Relaxed surfaces of ZrPtPd2 (Cmcm)

Miller indices refer to the conventional cell with roughly a = 5.6 Å, b = 9.8 Å, c = 9.2 Å. A slab's termination, or an adsorbate's site, needn't be the most stable one. Unless it was free, the lattice is the bulk crystal's, which may come from another functional.

A (001) slab (8 Pd, 4 Pt and 4 Zr atoms), relaxed in RPBE with the first 8 atoms held:
16
Lattice="5.715 0 0 -2.8575 4.9847 0 0 0 22.0602" pbc="T T F"
Zr 0 0 9.853
Pt 2.857 0 9.853
Pd -1.429 2.492 9.853
Pd 1.429 2.492 9.853
Zr 2.857 1.61 12.207
Pt 0 1.653 12.207
Pd -1.406 4.104 12.207
Pd 1.406 4.104 12.207
Pd 1.408 0.88 7.521
Pd 4.307 0.88 7.521
Zr 0 3.385 7.614
Pt 2.857 3.421 7.562
Zr 0 0.025 14.385
Pt 2.857 0.08 14.508
Pd 1.459 2.507 14.544
Pd 4.256 2.507 14.544

A (001) slab (8 Pd, 4 Pt and 4 Zr atoms), relaxed in RPBE with the first 8 atoms held:
16
Lattice="5.715 0 0 -2.8575 4.9847 0 0 0 22.0602" pbc="T T F"
Pd 1.408 0.88 6.271
Pd 4.307 0.88 6.271
Pt 2.857 3.421 6.312
Zr 0 3.385 6.364
Zr 0 0 8.603
Pt 2.857 0 8.603
Pd -1.429 2.492 8.603
Pd 1.429 2.492 8.603
Pt 0 1.663 10.945
Pd -1.409 4.115 10.941
Pd 1.409 4.115 10.941
Zr 2.857 1.628 11.12
Zr 0 0.038 13.118
Pt 2.857 0.073 13.321
Pd -1.449 2.528 13.347
Pd 1.449 2.528 13.347

A (001) slab (8 Pd, 4 Pt and 4 Zr atoms), relaxed in RPBE with the first 8 atoms held:
16
Lattice="5.715 0 0 -2.8575 4.9847 0 0 0 22.0602" pbc="T T F"
Pt 2.857 0.08 6.303
Pd 1.459 2.507 6.267
Pd 4.256 2.507 6.267
Zr 0 0.025 6.425
Zr 2.857 1.61 8.603
Pt 0 1.653 8.603
Pd -1.406 4.104 8.603
Pd 1.406 4.104 8.603
Pd 1.426 2.481 10.964
Pd 4.289 2.481 10.964
Pt 0 4.972 10.985
Zr 2.857 4.979 11.008
Zr 0 3.373 13.208
Pd 1.409 0.875 13.314
Pd 4.306 0.875 13.314
Pt 2.857 3.408 13.273

A (001) slab with CO added as an adsorbate (1 C, 1 O, 8 Pd, 4 Pt and 4 Zr atoms), relaxed in RPBE with the first 8 atoms held:
18
Lattice="5.715 0 0 -2.8575 4.9847 0 0 0 22.0602" pbc="T T F"
Pt 2.857 0.08 6.303
Pd 1.459 2.507 6.267
Pd 4.256 2.507 6.267
Zr 0 0.025 6.425
Zr 2.857 1.61 8.603
Pt 0 1.653 8.603
Pd -1.406 4.104 8.603
Pd 1.406 4.104 8.603
Zr 0 0.036 10.95
Pd -1.442 2.52 11.02
Pd 1.443 2.52 11.02
Pt 0 4.978 10.971
Zr 0.001 3.317 13.211
Pd 1.41 0.769 13.279
Pd 4.307 0.769 13.279
Pt 2.858 3.208 13.464
C 2.858 3.24 15.345
O 2.859 3.324 16.503

A (001) slab with CO added as an adsorbate (1 C, 1 O, 8 Pd, 4 Pt and 4 Zr atoms), relaxed in RPBE with the first 8 atoms held:
18
Lattice="5.715 0 0 -2.8575 4.9847 0 0 0 22.0602" pbc="T T F"
Pt 2.857 0.08 6.303
Pd 1.459 2.507 6.267
Pd 4.256 2.507 6.267
Zr 0 0.025 6.425
Zr 2.857 1.61 8.603
Pt 0 1.653 8.603
Pd -1.406 4.104 8.603
Pd 1.406 4.104 8.603
Zr 0 0.009 10.933
Pd -1.427 2.5 11
Pd 1.429 2.499 10.997
Pt 0 4.979 11.004
Zr 0.003 3.383 13.215
Pd 1.416 0.882 13.365
Pd 4.3 0.884 13.364
Pt 2.86 3.387 13.37
C 2.874 4.902 14.756
O 0.007 0.007 15.943
